Relaxed structures: P-3m1 La2O3(0001) on I4/mmm Ba2ZrS4(001)

9 cells of La2O3(0001) on 5 of Ba2ZrS4(001), with [1-100] along [1-10]; the film is strained by +3.2% and −0.7% in the plane and −1.5% along its normal. The learned potential PET-MAD placed the film on the substrate, for up to three pairs of terminations. DFT then relaxed up to 6 Å on each side of the interface, with the rest of the substrate held and the rest of the film rigid, and the same atoms of each slab alone.

The interface (30 Ba, 54 La, 81 O, 60 S and 15 Zr atoms), relaxed in r2SCAN+rVV10:
240
Lattice="4.9585 4.9585 0 -14.8754 9.917 0 0 0 53.76" pbc="T T F"
S -4.964 4.953 7.146
S -0.006 4.953 7.146
S 4.952 4.953 7.146
S -9.923 9.911 7.146
S -4.964 9.911 7.146
Ba -2.472 2.478 7.58
Ba -7.431 7.436 7.58
Ba -2.472 7.436 7.58
Ba -12.389 12.395 7.58
Ba -7.431 12.395 7.58
S 0.006 2.477 9.719
Zr -4.955 4.956 9.683
S -2.478 4.956 9.718
Zr 0.003 4.956 9.683
S 2.48 4.956 9.718
S -9.911 7.435 9.719
S -4.952 7.435 9.719
S 0.006 7.435 9.719
Zr -14.872 9.915 9.683
S -12.395 9.915 9.718
Zr -9.914 9.915 9.683
S -7.437 9.915 9.718
Zr -4.955 9.915 9.683
S -2.478 9.915 9.718
S -9.911 12.393 9.719
Ba -2.479 2.479 11.955
Ba 2.479 2.479 11.955
Ba -7.438 7.438 11.955
Ba -2.479 7.438 11.955
Ba -7.438 12.396 11.955
S 0 0 12.298
S -4.959 4.958 12.298
S 0 4.958 12.298
S -9.917 9.917 12.298
S -4.959 9.917 12.298
S -2.479 2.479 15.021
S 2.479 2.479 15.021
S -7.438 7.438 15.021
S -2.479 7.438 15.021
S -7.438 12.396 15.021
Ba 0 0 15.364
Ba -4.959 4.958 15.364
Ba 0 4.958 15.364
Ba -9.917 9.917 15.364
Ba -4.959 9.917 15.364
Zr -2.479 2.479 17.6
S 0 2.479 17.6
Zr 2.479 2.479 17.6
S -7.438 4.959 17.6
S -2.479 4.958 17.6
S 2.479 4.958 17.6
S -9.917 7.438 17.6
Zr -7.438 7.438 17.6
S -4.959 7.438 17.6
Zr -2.479 7.438 17.6
S 0 7.438 17.6
S -12.396 9.917 17.6
S -7.438 9.917 17.6
S -9.917 12.396 17.6
Zr -7.438 12.396 17.6
Ba 0 0 19.837
Ba -4.959 4.958 19.837
Ba 0 4.958 19.837
Ba -9.917 9.917 19.837
Ba -4.959 9.917 19.837
S -2.479 2.479 20.18
S 2.479 2.479 20.18
S -7.438 7.438 20.18
S -2.479 7.438 20.18
S -7.438 12.396 20.18
S 0 0 22.903
S -4.959 4.958 22.903
S 0 4.958 22.903
S -9.917 9.917 22.903
S -4.959 9.917 22.903
Ba -2.479 2.479 23.246
Ba 2.479 2.479 23.246
Ba -7.438 7.438 23.246
Ba -2.479 7.438 23.246
Ba -7.438 12.396 23.246
S 0 2.473 25.369
S 2.489 4.972 25.409
S -9.903 7.447 25.41
S -7.444 9.916 25.372
Zr -4.953 4.963 25.515
S -2.487 4.963 25.506
Zr -0.005 4.963 25.486
S -4.954 7.431 25.495
Zr -14.869 9.92 25.485
S -12.389 9.908 25.512
Zr -9.914 9.922 25.485
Zr -4.952 9.911 25.48
S -9.924 12.403 25.512
S -0.021 7.45 25.578
S -2.467 9.898 25.564
Ba -2.402 2.413 27.597
Ba 2.375 2.554 27.6
Ba -7.499 7.509 27.597
Ba -7.358 12.286 27.598
Ba -2.541 7.406 27.886
S 0.095 4.775 27.984
S -5.126 10.005 27.98
S -0.014 0.104 28.117
S -9.814 9.902 28.12
S -4.872 5.069 28.267
O 1.855 2.945 30.069
O -6.96 11.764 30.063
O -2.3 2.288 30.162
O -1.388 6.276 30.192
O -7.629 7.617 30.163
O -3.644 8.524 30.197
La 0.048 1.703 30.88
La 1.007 5.506 30.87
La -8.212 9.964 30.882
La -4.412 10.921 30.869
La -2.651 4.531 30.96
La -5.391 7.26 30.962
La -1.606 8.307 31.304
La -12.085 8.731 31.296
La -11.099 12.706 31.305
O -10.41 10.422 31.374
O -9.414 14.378 31.364
O -4.854 5.058 31.544
O -0.531 3.917 32.171
O -6 9.384 32.174
O 2.758 4.859 32.426
O -10.015 7.716 32.426
O -7.652 5.415 32.493
O 0.457 7.218 32.494
O -12.77 11.345 32.63
O -8.469 12.03 32.616
O -3.043 6.866 32.659
La -2.393 2.022 33.985
La 1.537 3.255 34.027
La -4.983 4.93 34.003
La -1.163 6.019 34.038
La -7.891 7.521 33.984
La -3.893 8.751 34.037
La -10.464 10.484 33.981
La -6.657 11.45 34.026
La -9.34 14.331 33.977
O -0.14 1.6 34.61
O -2.802 4.31 34.553
O -5.603 7.112 34.551
O -12.091 8.842 34.572
O -8.315 9.775 34.608
O -10.986 12.698 34.564
O -1.624 8.29 34.674
O 1.026 5.465 34.776
O -4.447 10.939 34.775
O -2.279 2.125 36.458
O 1.577 3.227 36.458
O -5.034 4.88 36.458
O -1.177 5.982 36.458
O -7.789 7.635 36.458
O -3.932 8.736 36.458
O -10.543 10.389 36.458
O -6.687 11.491 36.458
O -9.441 14.246 36.458
La -0.043 1.606 37.094
La -2.798 4.361 37.094
La 1.059 5.463 37.094
La -5.552 7.115 37.094
La -1.696 8.217 37.094
La -12.164 8.768 37.094
La -8.307 9.87 37.094
La -4.451 10.972 37.094
La -11.062 12.625 37.094
O -0.619 3.782 38.561
O 3.238 4.884 38.561
O -7.23 5.435 38.561
O -3.374 6.537 38.561
O 0.483 7.639 38.561
O -9.985 8.19 38.561
O -6.128 9.291 38.561
O -12.74 10.944 38.561
O -8.883 12.046 38.561
La -2.29 2.113 40.025
La 1.567 3.215 40.025
La -5.044 4.867 40.025
La -1.188 5.969 40.025
La -7.799 7.622 40.025
La -3.943 8.724 40.025
La -10.554 10.377 40.025
La -6.697 11.479 40.025
La -9.452 14.233 40.025
O -0.057 1.591 40.664
O -2.811 4.346 40.664
O 1.045 5.448 40.664
O -5.566 7.101 40.664
O -1.709 8.203 40.664
O -12.177 8.754 40.664
O -8.321 9.856 40.664
O -4.464 10.957 40.664
O -11.075 12.61 40.664
O -2.298 2.106 42.428
O 1.559 3.207 42.428
O -5.053 4.86 42.428
O -1.196 5.962 42.428
O -7.807 7.615 42.428
O -3.951 8.717 42.428
O -10.562 10.37 42.428
O -6.705 11.472 42.428
O -9.46 14.226 42.428
La -0.066 1.585 43.083
La -2.821 4.34 43.083
La 1.036 5.441 43.083
La -5.575 7.094 43.083
La -1.719 8.196 43.083
La -12.187 8.747 43.083
La -8.33 9.849 43.083
La -4.473 10.951 43.083
La -11.085 12.604 43.083
O -0.655 3.745 44.552
O 3.201 4.847 44.552
O -7.267 5.398 44.552
O -3.41 6.5 44.552
O 0.446 7.602 44.552
O -10.021 8.152 44.552
O -6.165 9.254 44.552
O -12.776 10.907 44.552
O -8.92 12.009 44.552
La -2.401 2.009 46.075
La 1.455 3.111 46.075
La -5.156 4.763 46.075
La -1.299 5.865 46.075
La -7.911 7.518 46.075
La -4.054 8.62 46.075
La -10.665 10.273 46.075
La -6.809 11.375 46.075
La -9.563 14.13 46.075
O -0.164 1.488 46.671
O -2.919 4.242 46.671
O 0.938 5.344 46.671
O -5.674 6.997 46.671
O -1.817 8.099 46.671
O -12.285 8.65 46.671
O -8.428 9.752 46.671
O -4.572 10.854 46.671
O -11.183 12.507 46.671

The strained slab of P-3m1 La2O3(0001) alone (54 La and 81 O atoms), relaxed in r2SCAN+rVV10:
135
Lattice="4.9585 4.9585 0 -14.8754 9.917 0 0 0 30.24" pbc="T T F"
O -1.057 6.097 7.124
O -7.67 7.751 7.124
O -9.323 14.361 7.116
O -2.165 2.237 7.161
O 1.693 3.339 7.168
O -4.919 4.992 7.163
O -3.817 8.848 7.164
O -10.428 10.502 7.168
O -6.572 11.602 7.16
La 0.069 1.708 7.727
La -2.679 4.475 7.72
La 1.169 5.572 7.729
La -5.444 7.224 7.728
La -1.583 8.322 7.727
La -12.057 8.876 7.727
La -8.193 9.976 7.728
La -4.333 11.087 7.72
La -10.942 12.741 7.721
O -0.568 3.859 9.215
O 3.321 4.944 9.21
O -7.175 5.514 9.214
O -3.295 6.592 9.213
O 0.526 7.683 9.223
O -9.91 8.242 9.214
O -6.086 9.336 9.223
O -12.703 10.983 9.226
O -8.824 12.131 9.211
La -2.25 2.152 10.675
La 1.605 3.251 10.675
La -5.006 4.906 10.675
La -1.149 6.007 10.672
La -7.76 7.66 10.672
La -3.903 8.762 10.675
La -10.516 10.414 10.675
La -6.657 11.518 10.675
La -9.412 14.273 10.673
O -0.023 1.633 11.314
O -2.779 4.378 11.314
O 1.088 5.48 11.31
O -5.524 7.134 11.312
O -1.676 8.244 11.312
O -12.135 8.787 11.314
O -8.288 9.897 11.311
O -4.431 10.989 11.314
O -11.044 12.641 11.311
O -2.262 2.14 13.099
O 1.595 3.242 13.099
O -5.016 4.895 13.099
O -1.16 5.997 13.099
O -7.771 7.65 13.099
O -3.914 8.752 13.099
O -10.526 10.405 13.099
O -6.669 11.506 13.099
O -9.424 14.261 13.099
La -0.026 1.621 13.735
La -2.78 4.376 13.735
La 1.076 5.478 13.735
La -5.535 7.131 13.735
La -1.678 8.232 13.735
La -12.146 8.784 13.735
La -8.29 9.885 13.735
La -4.433 10.987 13.735
La -11.044 12.64 13.735
O -0.602 3.797 15.202
O 3.255 4.899 15.202
O -7.213 5.45 15.202
O -3.356 6.552 15.202
O 0.5 7.654 15.202
O -9.967 8.205 15.202
O -6.111 9.307 15.202
O -12.722 10.96 15.202
O -8.866 12.061 15.202
La -2.272 2.128 16.666
La 1.584 3.23 16.666
La -5.027 4.883 16.666
La -1.17 5.985 16.666
La -7.782 7.638 16.666
La -3.925 8.739 16.666
La -10.536 10.392 16.666
La -6.68 11.494 16.666
La -9.434 14.249 16.666
O -0.039 1.607 17.305
O -2.794 4.362 17.305
O 1.063 5.463 17.305
O -5.549 7.116 17.305
O -1.692 8.218 17.305
O -12.16 8.769 17.305
O -8.303 9.871 17.305
O -4.447 10.973 17.305
O -11.058 12.626 17.305
O -2.28 2.121 19.069
O 1.576 3.223 19.069
O -5.035 4.876 19.069
O -1.179 5.978 19.069
O -7.79 7.63 19.069
O -3.933 8.732 19.069
O -10.545 10.385 19.069
O -6.688 11.487 19.069
O -9.443 14.242 19.069
La -0.048 1.6 19.724
La -2.803 4.355 19.724
La 1.054 5.457 19.724
La -5.558 7.109 19.724
La -1.701 8.211 19.724
La -12.169 8.762 19.724
La -8.312 9.864 19.724
La -4.456 10.966 19.724
La -11.067 12.619 19.724
O -0.638 3.76 21.193
O 3.219 4.862 21.193
O -7.249 5.413 21.193
O -3.393 6.515 21.193
O 0.464 7.617 21.193
O -10.004 8.168 21.193
O -6.147 9.27 21.193
O -12.759 10.922 21.193
O -8.902 12.024 21.193
La -2.384 2.024 22.716
La 1.473 3.126 22.716
La -5.138 4.779 22.716
La -1.282 5.881 22.716
La -7.893 7.534 22.716
La -4.037 8.635 22.716
La -10.648 10.288 22.716
La -6.791 11.39 22.716
La -9.546 14.145 22.716
O -0.147 1.503 23.312
O -2.901 4.258 23.312
O 0.955 5.36 23.312
O -5.656 7.013 23.312
O -1.8 8.114 23.312
O -12.267 8.665 23.312
O -8.411 9.767 23.312
O -4.554 10.869 23.312
O -11.166 12.522 23.312
